Relaxed structures from a DFT study of these cases:
- a single Ru adatom on α-cristobalite SiO2(101) with 4.9 single silanols per nm²
- a 2-atom Ru cluster on α-cristobalite SiO2(101) with 4.9 single silanols per nm²
- a 3-atom Ru cluster on α-cristobalite SiO2(101) with 4.9 single silanols per nm²
- a 4-atom Ru cluster on α-cristobalite SiO2(101) with 4.9 single silanols per nm²
- a 5-atom Ru cluster on α-cristobalite SiO2(101) with 4.9 single silanols per nm²
- a 6-atom Ru cluster on α-cristobalite SiO2(101) with 4.9 single silanols per nm²

They can include metastable forms and reference structures, such as a clean host or a free molecule. Learned potentials proposed many of the starting structures, and made any amorphous part.

A slab (H16O64Ru5Si32, net moment 2 μB), relaxed in r2SCAN+rVV10 with the first 40 atoms held:
117
Lattice="12.8567 0 0 -2.0524 12.6918 0 0 0 26.8" pbc="T T F"
H 7.08 2.814 2
H 3.353 5.987 2
H -0.375 9.16 2
H 8.755 12.333 2
H 1.73 0.184 2.474
H 10.859 3.357 2.474
H 7.132 6.53 2.474
H 3.405 9.703 2.474
O 5.86 1.102 3.332
O 2.133 4.275 3.332
O 11.262 7.448 3.332
O 7.535 10.621 3.332
Si 6.589 2.542 3.355
Si 2.862 5.715 3.355
Si -0.866 8.888 3.355
Si 8.264 12.061 3.355
Si 2.254 0.294 3.843
O 9.267 0.518 3.774
Si 11.383 3.467 3.843
O 5.539 3.691 3.774
Si 7.656 6.64 3.843
O 1.812 6.864 3.774
Si 3.929 9.813 3.843
O 10.941 10.037 3.774
O 0 2.816 3.898
O 9.129 5.989 3.898
O 5.402 9.162 3.898
O 1.675 12.335 3.898
Si 5.232 0.017 4.345
O 2.383 1.84 4.29
Si 1.505 3.19 4.345
O 11.512 5.013 4.29
Si 10.634 6.363 4.345
O 7.785 8.186 4.29
Si 6.907 9.536 4.345
O 4.058 11.359 4.29
O 7.806 2.578 4.414
O 4.078 5.75 4.414
O 0.351 8.923 4.414
O 9.48 12.096 4.414
Si 9.102 1.72 4.833
O 10.407 2.672 4.866
Si 5.383 4.89 4.852
O 6.678 5.855 4.862
Si 1.654 8.066 4.861
O 2.954 9.023 4.863
Si 10.778 11.239 4.854
O -0.775 12.192 4.866
O 5.242 0.664 5.821
O 1.536 3.814 5.834
O 10.651 6.997 5.829
O 6.878 10.192 5.826
O 8.871 1.089 6.294
O 5.247 4.27 6.332
O 1.5 7.513 6.377
O 10.57 10.673 6.354
O 1.818 11.614 7.223
Si 4.607 0.363 7.268
O 0.138 2.14 7.287
Si 0.909 3.562 7.296
O 9.287 5.317 7.319
Si 10.035 6.748 7.295
O 5.55 8.484 7.295
Si 6.281 9.926 7.301
O -0.108 4.765 7.645
O 3.54 1.515 7.657
O 9.003 7.932 7.662
Si 9.464 1.274 7.779
O 5.232 11.062 7.767
O 10.922 0.599 7.901
Si 5.754 4.467 7.864
Si 1.998 7.686 7.915
Si 11.1 10.839 7.876
O -0.285 10.205 8.03
O 9.635 2.836 8.132
O 7.233 3.857 8.092
O 3.471 7.075 8.149
O 5.86 6.04 8.188
Si 12.409 1.056 8.331
O 2.09 9.241 8.349
O -1.619 12.393 8.311
O 5.789 0.4 8.366
O 2.079 3.562 8.411
Si 8.782 4.185 8.365
O 11.225 6.793 8.388
Si 5.03 7.4 8.387
O 7.498 9.981 8.363
Si 1.238 10.611 8.362
Si 3.408 2.706 8.749
O 8.467 0.504 8.777
O 4.677 3.676 8.76
Si -0.331 5.912 8.768
Si 8.781 9.093 8.77
Si 5.073 12.31 8.797
O 0.961 6.873 8.856
O 10.084 10.046 8.855
O 12.477 1.783 9.785
O 1.304 11.371 9.804
O 9.086 4.707 9.898
O 5.295 8.004 9.89
H 10.031 4.805 10.115
H 6.237 8.116 10.115
H 2.934 1.104 10.235
O 3.232 2.025 10.241
O -0.742 5.233 10.191
O 8.338 8.463 10.203
H 2.131 11.365 10.297
O 4.826 11.789 10.343
H -0.196 4.517 10.531
H 12.153 1.31 10.555
H 8.801 7.718 10.596
H 5.328 11.035 10.675
Ru 6.927 1.232 11.453
Ru 7.908 3.281 11.514
Ru 4.957 2.273 11.773
Ru 5.938 4.301 11.883
Ru 5.292 6.41 11.905

A slab (H16O64Ru5Si32, net moment 2 μB), relaxed in r2SCAN+rVV10 with the first 40 atoms held:
117
Lattice="12.8567 0 0 -2.0524 12.6918 0 0 0 26.8" pbc="T T F"
H 7.08 2.814 2
H 3.353 5.987 2
H -0.375 9.16 2
H 8.755 12.333 2
H 1.73 0.184 2.474
H 10.859 3.357 2.474
H 7.132 6.53 2.474
H 3.405 9.703 2.474
O 5.86 1.102 3.332
O 2.133 4.275 3.332
O 11.262 7.448 3.332
O 7.535 10.621 3.332
Si 6.589 2.542 3.355
Si 2.862 5.715 3.355
Si -0.866 8.888 3.355
Si 8.264 12.061 3.355
Si 2.254 0.294 3.843
O 9.267 0.518 3.774
Si 11.383 3.467 3.843
O 5.539 3.691 3.774
Si 7.656 6.64 3.843
O 1.812 6.864 3.774
Si 3.929 9.813 3.843
O 10.941 10.037 3.774
O 0 2.816 3.898
O 9.129 5.989 3.898
O 5.402 9.162 3.898
O 1.675 12.335 3.898
Si 5.232 0.017 4.345
O 2.383 1.84 4.29
Si 1.505 3.19 4.345
O 11.512 5.013 4.29
Si 10.634 6.363 4.345
O 7.785 8.186 4.29
Si 6.907 9.536 4.345
O 4.058 11.359 4.29
O 7.806 2.578 4.414
O 4.078 5.75 4.414
O 0.351 8.923 4.414
O 9.48 12.096 4.414
Si 9.104 1.718 4.847
Si 5.383 4.894 4.843
Si 10.776 11.236 4.848
O 10.408 2.672 4.866
O 6.68 5.852 4.862
Si 1.646 8.065 4.854
O 2.952 9.017 4.864
O -0.776 12.192 4.865
O 5.227 0.622 5.849
O 1.529 3.804 5.842
O 10.655 7.039 5.808
O 6.973 10.17 5.826
O 8.897 1.131 6.336
O 5.233 4.289 6.329
O 1.433 7.49 6.349
O 10.555 10.647 6.33
O 9.359 5.31 7.249
O 5.428 8.594 7.239
Si 4.649 0.373 7.338
O 0.156 2.12 7.315
Si 0.911 3.549 7.308
Si 10.051 6.773 7.275
Si 6.324 9.941 7.278
O 1.802 11.659 7.359
O 5.35 11.182 7.61
O 3.629 1.572 7.734
O -0.112 4.737 7.679
O 8.983 7.906 7.673
Si 9.461 1.314 7.84
Si 5.804 4.579 7.819
Si 11.092 10.797 7.847
Si 1.974 7.644 7.868
O 10.914 0.626 7.984
O 7.264 3.929 8.018
O 3.449 7.003 7.989
O -0.293 10.141 7.966
O 5.904 6.167 8.065
O 9.644 2.875 8.207
Si 8.81 4.244 8.329
O 11.255 6.813 8.348
Si 4.963 7.455 8.287
O 2.092 9.196 8.307
O -1.61 12.356 8.262
O 5.849 0.415 8.418
Si 12.437 1.023 8.352
O 2.096 3.566 8.416
O 7.452 9.859 8.426
Si 1.214 10.553 8.384
Si 3.459 2.791 8.772
O 4.735 3.799 8.766
Si -0.336 5.914 8.773
Si 8.795 9.034 8.838
O 10.06 10.048 8.827
Si 5.133 12.272 8.778
O 8.434 0.603 8.86
O 0.981 6.841 8.858
O -0.269 1.707 9.825
O 9.052 4.866 9.836
O 5.147 8.076 9.802
O 1.302 11.224 9.86
H 5.23 9.029 9.957
H 9.97 5.027 10.12
O 4.982 11.414 10.15
O -0.789 5.29 10.206
O 3.529 2.372 10.347
O 8.705 8.427 10.317
H 12.202 1.246 10.574
H 8.065 7.74 10.596
H 1.283 10.649 10.627
H -0.204 4.681 10.664
H 2.842 1.869 10.791
Ru 5.13 4.083 11.029
H 4.904 11.878 10.987
Ru 7.382 5.034 11.323
Ru 5.584 6.46 11.301
Ru 6.516 4.004 13.116
Ru 4.747 5.389 13.106

A slab (H16O64Ru5Si32), relaxed in r2SCAN+rVV10 with the first 40 atoms held:
117
Lattice="12.8567 0 0 -2.0524 12.6918 0 0 0 26.8" pbc="T T F"
H 7.08 2.814 2
H 3.353 5.987 2
H -0.375 9.16 2
H 8.755 12.333 2
H 1.73 0.184 2.474
H 10.859 3.357 2.474
H 7.132 6.53 2.474
H 3.405 9.703 2.474
O 5.86 1.102 3.332
O 2.133 4.275 3.332
O 11.262 7.448 3.332
O 7.535 10.621 3.332
Si 6.589 2.542 3.355
Si 2.862 5.715 3.355
Si -0.866 8.888 3.355
Si 8.264 12.061 3.355
Si 2.254 0.294 3.843
O 9.267 0.518 3.774
Si 11.383 3.467 3.843
O 5.539 3.691 3.774
Si 7.656 6.64 3.843
O 1.812 6.864 3.774
Si 3.929 9.813 3.843
O 10.941 10.037 3.774
O 0 2.816 3.898
O 9.129 5.989 3.898
O 5.402 9.162 3.898
O 1.675 12.335 3.898
Si 5.232 0.017 4.345
O 2.383 1.84 4.29
Si 1.505 3.19 4.345
O 11.512 5.013 4.29
Si 10.634 6.363 4.345
O 7.785 8.186 4.29
Si 6.907 9.536 4.345
O 4.058 11.359 4.29
O 7.806 2.578 4.414
O 4.078 5.75 4.414
O 0.351 8.923 4.414
O 9.48 12.096 4.414
Si 5.38 4.895 4.842
Si 9.102 1.718 4.852
O 10.408 2.671 4.865
O 6.681 5.849 4.865
Si 1.652 8.066 4.851
O 2.954 9.02 4.867
Si 10.78 11.24 4.857
O -0.773 12.195 4.862
O 5.237 0.67 5.824
O 1.534 3.829 5.821
O 10.647 7.005 5.825
O 6.93 10.15 5.833
O 8.873 1.143 6.341
O 5.177 4.313 6.329
O 1.494 7.481 6.362
O 10.608 10.683 6.362
O 1.845 11.616 7.23
Si 4.626 0.37 7.284
O 0.096 2.166 7.271
Si 0.9 3.566 7.276
O 9.35 5.308 7.337
Si 10.06 6.761 7.308
O 5.511 8.47 7.292
Si 6.3 9.891 7.29
O -0.098 4.783 7.629
O 5.272 11.088 7.625
O 3.551 1.502 7.707
O 9.025 7.937 7.686
Si 5.743 4.479 7.834
Si 9.421 1.299 7.858
Si 1.992 7.68 7.883
Si -1.749 10.883 7.893
O 10.891 0.65 7.973
O 7.222 3.866 7.974
O -0.27 10.264 8.094
O 3.447 7.017 8.197
O 9.581 2.853 8.278
O 5.836 6.035 8.259
O 2.091 9.225 8.3
O -1.632 12.441 8.304
O 5.811 0.411 8.38
Si 12.395 1.099 8.367
O 2.107 3.572 8.355
Si 8.738 4.23 8.386
O 11.285 6.816 8.365
Si 5.024 7.418 8.424
O 7.473 9.915 8.395
Si 1.271 10.621 8.377
O 8.4 0.51 8.836
Si 3.418 2.725 8.763
O 4.749 3.625 8.773
Si -0.33 5.883 8.796
Si 8.811 9.095 8.812
O 10.081 10.089 8.846
Si 5.061 12.225 8.761
O 1.018 6.829 8.89
O 1.466 11.324 9.832
O 12.541 1.71 9.858
O 8.751 4.822 9.893
O 5.274 8.15 9.856
H 12.306 2.628 10.031
O -0.645 5.162 10.202
H 2.362 11.297 10.197
O 4.698 11.522 10.183
O 3.25 2.09 10.278
H 9.596 5.055 10.293
O 8.632 8.479 10.293
H 3.106 1.143 10.404
H 5.112 10.673 10.373
Ru 2.678 6.039 10.459
H 7.757 8.133 10.497
H 4.77 7.671 10.576
H 0.094 5.261 10.898
Ru 3.132 3.892 11.581
Ru 4.686 5.514 11.825
Ru 1.614 5.242 12.548
Ru 3.17 6.874 12.754

A slab (H16O64Ru5Si32), relaxed in r2SCAN+rVV10 with the first 40 atoms held:
117
Lattice="12.8567 0 0 -2.0524 12.6918 0 0 0 26.8" pbc="T T F"
H 7.08 2.814 2
H 3.353 5.987 2
H -0.375 9.16 2
H 8.755 12.333 2
H 1.73 0.184 2.474
H 10.859 3.357 2.474
H 7.132 6.53 2.474
H 3.405 9.703 2.474
O 5.86 1.102 3.332
O 2.133 4.275 3.332
O 11.262 7.448 3.332
O 7.535 10.621 3.332
Si 6.589 2.542 3.355
Si 2.862 5.715 3.355
Si -0.866 8.888 3.355
Si 8.264 12.061 3.355
Si 2.254 0.294 3.843
O 9.267 0.518 3.774
Si 11.383 3.467 3.843
O 5.539 3.691 3.774
Si 7.656 6.64 3.843
O 1.812 6.864 3.774
Si 3.929 9.813 3.843
O 10.941 10.037 3.774
O 0 2.816 3.898
O 9.129 5.989 3.898
O 5.402 9.162 3.898
O 1.675 12.335 3.898
Si 5.232 0.017 4.345
O 2.383 1.84 4.29
Si 1.505 3.19 4.345
O 11.512 5.013 4.29
Si 10.634 6.363 4.345
O 7.785 8.186 4.29
Si 6.907 9.536 4.345
O 4.058 11.359 4.29
O 7.806 2.578 4.414
O 4.078 5.75 4.414
O 0.351 8.923 4.414
O 9.48 12.096 4.414
Si 1.643 8.065 4.845
Si 9.101 1.714 4.853
O 10.406 2.671 4.869
Si 5.374 4.892 4.851
O 6.684 5.839 4.866
O 2.952 9.014 4.863
Si 10.781 11.238 4.853
O -0.776 12.197 4.862
O 5.272 0.655 5.83
O 1.521 3.818 5.835
O 10.667 6.996 5.829
O 7.018 10.192 5.812
O 8.878 1.119 6.34
O 1.364 7.491 6.322
O 5.174 4.316 6.354
O 10.617 10.665 6.355
O 5.491 8.553 7.126
Si 6.32 9.926 7.236
Si 4.658 0.444 7.303
Si 0.925 3.621 7.32
O 9.343 5.318 7.338
Si 10.088 6.755 7.308
O 1.74 11.769 7.298
O 0.152 2.201 7.372
O 5.316 11.148 7.538
O 3.747 1.728 7.674
O -0.075 4.832 7.684
O 9.023 7.917 7.659
Si 5.735 4.634 7.838
O 3.432 7.03 7.836
Si 1.974 7.707 7.804
Si 9.41 1.273 7.861
Si -1.742 10.881 7.883
O 10.898 0.675 7.997
O 7.187 3.953 8.027
O 5.84 6.208 8.126
O 2.134 9.283 8.14
O -0.275 10.257 8.128
O 9.513 2.834 8.261
Si 4.906 7.547 8.265
O -1.623 12.443 8.267
O 5.831 0.401 8.416
Si 12.404 1.1 8.398
O 2.14 3.668 8.395
Si 8.738 4.233 8.356
O 11.263 6.821 8.404
O 7.451 9.884 8.402
Si 1.276 10.633 8.369
Si 3.461 2.845 8.802
Si -0.269 5.981 8.821
Si 8.807 9.078 8.752
O 10.047 10.108 8.828
Si 5.08 12.187 8.752
O 8.409 0.49 8.865
O 4.72 3.91 8.922
O 1.003 6.971 8.86
O 4.893 8.299 9.682
O 12.389 1.674 9.912
O 9.011 4.822 9.875
O 1.511 11.217 9.87
H 4.912 10.398 10.074
O 4.764 11.359 10.115
O 8.657 8.299 10.198
H 2.413 11.151 10.208
H 0.346 2.023 10.289
O 3.204 2.187 10.259
O -0.435 5.348 10.298
H 3.518 1.293 10.423
H 11.555 4.998 10.523
H 8.6 4.296 10.6
Ru 5.556 4.917 10.964
H 8.4 8.827 10.963
Ru 7.716 6.309 11.131
Ru 5.443 7.147 11.243
H 8.223 6.907 12.722
Ru 6.728 4.733 12.859
Ru 6.537 6.994 13.24

A slab (H16O64Ru5Si32, net moment 2 μB), relaxed in PBEsol with the first 40 atoms held:
117
Lattice="12.8567 0 0 -2.0524 12.6918 0 0 0 26.8" pbc="T T F"
H 7.08 2.814 2
H 3.353 5.987 2
H -0.375 9.16 2
H 8.755 12.333 2
H 1.73 0.184 2.474
H 10.859 3.357 2.474
H 7.132 6.53 2.474
H 3.405 9.703 2.474
O 5.86 1.102 3.332
O 2.133 4.275 3.332
O 11.262 7.448 3.332
O 7.535 10.621 3.332
Si 6.589 2.542 3.355
Si 2.862 5.715 3.355
Si -0.866 8.888 3.355
Si 8.264 12.061 3.355
Si 2.254 0.294 3.843
O 9.267 0.518 3.774
Si 11.383 3.467 3.843
O 5.539 3.691 3.774
Si 7.656 6.64 3.843
O 1.812 6.864 3.774
Si 3.929 9.813 3.843
O 10.941 10.037 3.774
O 0 2.816 3.898
O 9.129 5.989 3.898
O 5.402 9.162 3.898
O 1.675 12.335 3.898
Si 5.232 0.017 4.345
O 2.383 1.84 4.29
Si 1.505 3.19 4.345
O 11.512 5.013 4.29
Si 10.634 6.363 4.345
O 7.785 8.186 4.29
Si 6.907 9.536 4.345
O 4.058 11.359 4.29
O 7.806 2.578 4.414
O 4.078 5.75 4.414
O 0.351 8.923 4.414
O 9.48 12.096 4.414
Si 9.101 1.716 4.86
O 10.413 2.67 4.883
Si 5.39 4.891 4.855
O 6.683 5.864 4.875
Si 1.656 8.064 4.876
O 2.96 9.023 4.879
Si 10.782 11.238 4.873
O -0.768 12.196 4.881
O 5.228 0.672 5.828
O 10.623 7 5.838
O 6.902 10.202 5.819
O 1.538 3.773 5.865
O 5.271 4.26 6.332
O 8.852 1.125 6.35
O 1.496 7.517 6.404
O 10.601 10.699 6.4
Si 4.571 0.415 7.281
O 0.001 2.178 7.318
Si 0.861 3.556 7.319
Si 10.005 6.782 7.316
O 5.434 8.615 7.34
Si 6.239 10.016 7.279
O 1.768 11.665 7.258
O 9.261 5.346 7.388
O -0.114 4.819 7.613
O 5.224 11.228 7.614
O 3.504 1.585 7.652
O 8.967 7.978 7.672
Si 9.368 1.305 7.879
Si 5.745 4.57 7.865
O 10.821 0.604 8.043
O 5.891 6.176 8.03
Si 1.972 7.718 7.957
Si 11.069 10.897 7.951
O 7.205 3.916 8.143
O 3.449 7.116 8.236
O -0.311 10.298 8.213
O 9.582 2.867 8.25
O 5.73 0.506 8.409
Si 12.313 1.111 8.413
O 11.216 6.866 8.396
Si 5.012 7.47 8.423
O 2.059 9.28 8.371
O 7.449 10.072 8.361
Si 1.244 10.677 8.449
O -1.691 12.458 8.392
O 1.971 3.511 8.509
Si 8.753 4.237 8.475
O 4.563 3.855 8.709
Si 3.39 2.762 8.767
Si -0.36 5.942 8.76
Si 8.714 9.147 8.773
Si 4.98 12.322 8.799
O 8.343 0.577 8.9
O 0.936 6.899 8.91
O 10.029 10.085 8.909
O 12.411 1.88 9.857
O 5.412 8.124 9.913
O 1.479 11.422 9.888
O 9.25 4.842 9.956
H 10.241 4.917 10.106
H 6.398 8.257 10.073
O -0.833 5.19 10.15
O 8.174 8.52 10.193
H 2.409 11.412 10.206
O 4.552 11.592 10.2
H 3.27 1.13 10.328
O 3.432 2.096 10.291
H -0.374 4.358 10.373
H 5.077 10.839 10.52
H 12.137 1.386 10.646
H 8.541 7.71 10.591
Ru 5.837 4.869 11.097
Ru 7.946 4.208 11.516
Ru 5.03 6.78 11.514
Ru 5.123 2.784 11.66
Ru 7.209 2.207 12.133

A slab (H16O64Ru5Si32, net moment 4 μB), relaxed in rev-vdW-DF2 with the first 40 atoms held:
117
Lattice="12.8567 0 0 -2.0524 12.6918 0 0 0 26.8" pbc="T T F"
H 7.08 2.814 2
H 3.353 5.987 2
H -0.375 9.16 2
H 8.755 12.333 2
H 1.73 0.184 2.474
H 10.859 3.357 2.474
H 7.132 6.53 2.474
H 3.405 9.703 2.474
O 5.86 1.102 3.332
O 2.133 4.275 3.332
O 11.262 7.448 3.332
O 7.535 10.621 3.332
Si 6.589 2.542 3.355
Si 2.862 5.715 3.355
Si -0.866 8.888 3.355
Si 8.264 12.061 3.355
Si 2.254 0.294 3.843
O 9.267 0.518 3.774
Si 11.383 3.467 3.843
O 5.539 3.691 3.774
Si 7.656 6.64 3.843
O 1.812 6.864 3.774
Si 3.929 9.813 3.843
O 10.941 10.037 3.774
O 0 2.816 3.898
O 9.129 5.989 3.898
O 5.402 9.162 3.898
O 1.675 12.335 3.898
Si 5.232 0.017 4.345
O 2.383 1.84 4.29
Si 1.505 3.19 4.345
O 11.512 5.013 4.29
Si 10.634 6.363 4.345
O 7.785 8.186 4.29
Si 6.907 9.536 4.345
O 4.058 11.359 4.29
O 7.806 2.578 4.414
O 4.078 5.75 4.414
O 0.351 8.923 4.414
O 9.48 12.096 4.414
Si 9.1 1.711 4.869
O 10.414 2.669 4.894
Si 5.384 4.892 4.861
O 6.691 5.851 4.892
Si 1.647 8.061 4.875
O 2.96 9.017 4.89
Si 10.781 11.234 4.874
O -0.768 12.199 4.889
O 5.255 0.665 5.837
O 10.624 7.02 5.832
O 6.976 10.188 5.829
O 1.546 3.789 5.862
O 8.84 1.109 6.356
O 5.215 4.297 6.365
O 1.405 7.489 6.379
O 10.596 10.662 6.382
O 5.452 8.531 7.187
Si 4.621 0.38 7.299
O 0.049 2.146 7.309
Si 0.874 3.548 7.318
O 9.299 5.304 7.324
Si 10.004 6.782 7.311
Si 6.29 9.927 7.275
O 1.784 11.645 7.265
O -0.131 4.779 7.641
O 5.26 11.146 7.582
O 3.584 1.59 7.667
O 8.935 7.931 7.7
Si 9.38 1.253 7.885
Si 5.736 4.567 7.883
Si 1.959 7.657 7.907
Si 11.081 10.842 7.931
O 10.851 0.575 8.011
O 3.434 6.994 8.025
O 7.192 3.889 8.129
O 5.859 6.142 8.243
O -0.291 10.22 8.154
O 9.573 2.825 8.269
O 2.104 9.222 8.326
O 5.779 0.426 8.436
Si 12.354 1.06 8.389
Si 8.755 4.213 8.396
O 11.218 6.844 8.39
Si 4.951 7.505 8.352
O 7.415 9.918 8.445
Si 1.258 10.607 8.421
O -1.639 12.414 8.356
O 2.012 3.522 8.494
Si 3.394 2.728 8.804
O 4.597 3.843 8.83
Si -0.368 5.92 8.783
Si 5.026 12.202 8.801
O 8.368 0.506 8.911
O 0.952 6.858 8.915
Si 8.743 9.066 8.881
O 10.029 10.072 8.884
O 12.447 1.815 9.848
O 5.121 8.246 9.786
O 9.066 4.823 9.924
O 1.462 11.326 9.885
H 10.021 4.996 10.126
O 12.015 5.19 10.184
H 4.964 10.475 10.247
H 2.372 11.277 10.244
O 4.655 11.403 10.179
H 3.236 1.078 10.333
O 3.378 2.046 10.315
H -0.412 4.345 10.409
O 8.648 8.444 10.364
H 12.242 1.286 10.635
H 5.488 7.661 10.568
H 7.882 7.92 10.716
Ru 5.322 4.905 10.87
Ru 7.649 4.854 11.592
Ru 5.065 2.908 11.926
Ru 6.218 6.445 12.338
Ru 7.154 2.99 12.717

A slab (H16O64Ru5Si32), relaxed in PBEsol with the first 40 atoms held:
117
Lattice="12.8567 0 0 -2.0524 12.6918 0 0 0 26.8" pbc="T T F"
H 7.08 2.814 2
H 3.353 5.987 2
H -0.375 9.16 2
H 8.755 12.333 2
H 1.73 0.184 2.474
H 10.859 3.357 2.474
H 7.132 6.53 2.474
H 3.405 9.703 2.474
O 5.86 1.102 3.332
O 2.133 4.275 3.332
O 11.262 7.448 3.332
O 7.535 10.621 3.332
Si 6.589 2.542 3.355
Si 2.862 5.715 3.355
Si -0.866 8.888 3.355
Si 8.264 12.061 3.355
Si 2.254 0.294 3.843
O 9.267 0.518 3.774
Si 11.383 3.467 3.843
O 5.539 3.691 3.774
Si 7.656 6.64 3.843
O 1.812 6.864 3.774
Si 3.929 9.813 3.843
O 10.941 10.037 3.774
O 0 2.816 3.898
O 9.129 5.989 3.898
O 5.402 9.162 3.898
O 1.675 12.335 3.898
Si 5.232 0.017 4.345
O 2.383 1.84 4.29
Si 1.505 3.19 4.345
O 11.512 5.013 4.29
Si 10.634 6.363 4.345
O 7.785 8.186 4.29
Si 6.907 9.536 4.345
O 4.058 11.359 4.29
O 7.806 2.578 4.414
O 4.078 5.75 4.414
O 0.351 8.923 4.414
O 9.48 12.096 4.414
Si 9.107 1.718 4.859
O 10.416 2.673 4.883
Si 5.386 4.894 4.857
O 6.688 5.853 4.878
Si 1.649 8.062 4.87
O 2.956 9.021 4.88
Si 10.778 11.235 4.861
O -0.769 12.194 4.882
O 10.652 7.048 5.812
O 6.985 10.158 5.837
O 5.216 0.607 5.868
O 1.533 3.794 5.856
O 8.893 1.145 6.362
O 5.238 4.301 6.356
O 1.445 7.49 6.378
O 10.549 10.661 6.357
Si 0.921 3.55 7.333
O 9.391 5.308 7.286
Si 10.054 6.789 7.291
O 5.389 8.606 7.268
Si 6.317 9.934 7.289
Si 4.651 0.376 7.373
O 0.158 2.12 7.365
O 1.776 11.672 7.424
O 5.362 11.209 7.585
O -0.114 4.743 7.692
O 8.971 7.915 7.691
O 3.648 1.596 7.78
Si 5.831 4.622 7.845
Si 9.46 1.325 7.874
Si 1.977 7.646 7.912
Si 11.075 10.8 7.887
O 10.911 0.617 8.017
O 7.284 3.931 8.023
O -0.312 10.127 8.014
O 5.949 6.219 8.056
O 3.45 6.996 8.07
O 9.659 2.88 8.274
O -1.609 12.356 8.332
Si 12.43 1.027 8.408
Si 8.823 4.26 8.385
O 11.274 6.871 8.355
Si 4.966 7.474 8.365
O 2.086 9.201 8.36
Si 1.193 10.555 8.448
O 5.853 0.415 8.461
O 2.1 3.586 8.456
O 7.429 9.861 8.464
Si 3.48 2.825 8.814
O 4.751 3.849 8.801
Si -0.349 5.923 8.787
Si 5.145 12.261 8.791
O 8.439 0.609 8.909
O 0.98 6.838 8.912
Si 8.774 9.025 8.881
O 10.037 10.056 8.874
O 5.137 8.204 9.844
O 12.56 1.713 9.894
O 9.091 4.893 9.891
H 5.337 9.164 9.941
O 1.272 11.206 9.941
H 10.031 5.1 10.135
O 5.013 11.352 10.144
O 11.989 5.28 10.207
O 3.58 2.45 10.409
O 8.679 8.416 10.364
H 12.204 1.199 10.636
H -0.389 4.509 10.555
H 8.012 7.719 10.647
H 1.198 10.597 10.692
H 2.874 1.998 10.895
Ru 5.153 4.198 10.998
H 4.901 11.798 10.998
Ru 7.387 5.171 11.248
Ru 5.617 6.602 11.236
Ru 6.5 4.129 13.041
Ru 4.766 5.519 13.025

A slab (H16O64Ru5Si32), relaxed in rev-vdW-DF2 with the first 40 atoms held:
117
Lattice="12.8567 0 0 -2.0524 12.6918 0 0 0 26.8" pbc="T T F"
H 7.08 2.814 2
H 3.353 5.987 2
H -0.375 9.16 2
H 8.755 12.333 2
H 1.73 0.184 2.474
H 10.859 3.357 2.474
H 7.132 6.53 2.474
H 3.405 9.703 2.474
O 5.86 1.102 3.332
O 2.133 4.275 3.332
O 11.262 7.448 3.332
O 7.535 10.621 3.332
Si 6.589 2.542 3.355
Si 2.862 5.715 3.355
Si -0.866 8.888 3.355
Si 8.264 12.061 3.355
Si 2.254 0.294 3.843
O 9.267 0.518 3.774
Si 11.383 3.467 3.843
O 5.539 3.691 3.774
Si 7.656 6.64 3.843
O 1.812 6.864 3.774
Si 3.929 9.813 3.843
O 10.941 10.037 3.774
O 0 2.816 3.898
O 9.129 5.989 3.898
O 5.402 9.162 3.898
O 1.675 12.335 3.898
Si 5.232 0.017 4.345
O 2.383 1.84 4.29
Si 1.505 3.19 4.345
O 11.512 5.013 4.29
Si 10.634 6.363 4.345
O 7.785 8.186 4.29
Si 6.907 9.536 4.345
O 4.058 11.359 4.29
O 7.806 2.578 4.414
O 4.078 5.75 4.414
O 0.351 8.923 4.414
O 9.48 12.096 4.414
Si 9.105 1.714 4.866
O 10.417 2.672 4.892
Si 5.383 4.89 4.865
O 6.688 5.853 4.888
Si 1.647 8.061 4.872
O 2.959 9.019 4.891
Si 10.777 11.232 4.866
O -0.768 12.193 4.892
O 10.652 7.045 5.819
O 6.979 10.176 5.837
O 5.229 0.629 5.86
O 1.533 3.81 5.853
O 8.888 1.116 6.361
O 5.22 4.28 6.361
O 1.422 7.476 6.375
O 10.545 10.633 6.355
O 0.161 2.107 7.338
Si 0.91 3.551 7.327
O 9.37 5.294 7.28
Si 10.048 6.775 7.297
O 5.436 8.572 7.256
Si 6.324 9.937 7.297
Si 4.646 0.376 7.357
O 1.809 11.643 7.382
O 5.326 11.175 7.626
O -0.136 4.736 7.694
O 8.959 7.9 7.703
O 3.604 1.571 7.75
Si 9.474 1.289 7.871
Si 5.818 4.558 7.858
Si 1.988 7.622 7.898
Si 11.105 10.775 7.876
O 10.929 0.576 8.003
O 7.279 3.876 8.03
O 3.463 6.952 8.003
O -0.278 10.094 7.98
O 5.946 6.154 8.117
O 9.684 2.853 8.251
Si 4.975 7.436 8.325
O -1.568 12.34 8.299
Si 12.452 1.002 8.386
Si 8.823 4.221 8.371
O 11.258 6.841 8.38
O 2.132 9.179 8.35
Si 1.227 10.533 8.419
O 5.847 0.438 8.451
O 2.09 3.589 8.454
O 7.447 9.877 8.465
Si 3.45 2.785 8.814
O 4.745 3.785 8.823
Si -0.343 5.913 8.806
Si 5.122 12.263 8.812
O 8.446 0.583 8.911
O 0.994 6.825 8.912
Si 8.788 9.03 8.886
O 10.072 10.037 8.879
O 5.121 8.09 9.843
O -0.267 1.69 9.874
O 9.06 4.846 9.889
O 1.297 11.21 9.906
H 5.213 9.056 9.98
H 9.989 5.041 10.159
O -0.819 5.28 10.246
O 4.952 11.388 10.188
O 3.508 2.347 10.395
O 8.693 8.424 10.375
H 12.211 1.2 10.621
H -0.248 4.622 10.676
H 8.037 7.734 10.665
H 1.264 10.62 10.674
H 2.794 1.854 10.829
H 4.844 11.859 11.029
Ru 5.127 4.091 11.097
Ru 7.373 5.077 11.355
Ru 5.59 6.508 11.373
Ru 6.497 3.999 13.154
Ru 4.743 5.397 13.167
